Computed properties of Fr4K2ICl5 (P-3m1)

Fr4K2ICl5 was derived from Fr2KI3 (P-3m1; itself a constructed crystal) by rearranging the K and Fr atoms into a pattern of space group P-3m1, then replacing 83.3% of the I by Cl in an ordered pattern.

How was it computed?
r2SCAN: meta-GGA DFT (VASP), gave the structure
HSE06: hybrid DFT (VASP), relaxed for itself
PBEsol: plane-wave DFT (VASP), relaxed for itself

Computing times, on virtual CPUs of a shared Intel Xeon server
Method | k-points | One run
r2SCAN (VASP) | 6×6×1 | 6.6 min on 2 CPUs
PBEsol (VASP) | 6×6×1 | 4 min on 2 CPUs
TPSS (VASP) | 6×6×1 | 40 min on 1 CPU
HSE06 (VASP) | 3×3×1 | 3.4 min on 16 CPUs
One run is the wall time to compute the 12-atom cell from scratch, at fixed geometry with those k-points, plus any analysis of its bands, orbitals and charges, which differs between methods. Semilocal runs correct the energies, forces and stresses of HSE06 (VASP) for a coarse k-mesh, and a single run's time leaves them out.

Spin-orbit coupling is left out of the properties listed below, though the crystal holds I. The formation energy's elemental references include the I2 molecule. The HSE06 k-mesh is coarse, which can put its gap about 0.05 eV off.

Where are the atoms?
The crystal is trigonal (P-3m1). Its primitive cell in fractional coordinates:
a, b, c = 4.917, 4.917, 24.505 Å; α, β, γ = 90°, 90°, 120°
Fr 0 0 0.0115
Fr 0 0 0.4885
Fr 0.3333 0.6667 0.6628
Fr 0.6667 0.3333 0.8372
I 0 0 0.25
Cl 0 0 0.75
Cl 0.3333 0.6667 0.4011
Cl 0.3333 0.6667 0.9244
Cl 0.6667 0.3333 0.0989
Cl 0.6667 0.3333 0.5756
K 0.3333 0.6667 0.1652
K 0.6667 0.3333 0.3348

What does the calculation predict?
Property | r2SCAN | HSE06 | PBEsol
Band gap (eV) | 3.84 | 4.41 | 3.37
Formation energy (eV/atom) | −2.099 | −1.936 | −1.867
Volume per atom (Å³) | 42.75 | 43.55 | 41.05
Bulk modulus (GPa) | 14 | n/a | 14

In r2SCAN the gap is direct in this ordered cell; the valence edge is mainly I p; the conduction edge is mainly Fr s and Cl s.

What is known of its stability?
At 0 K, the machine-learned potential PET-MAD-S 1.6 finds no imaginary vibration in a supercell of 48 atoms. Its r2SCAN energy of mixing from Fr2KI3 and Fr2KCl3 in the P-3m1 structure is +4 meV/atom.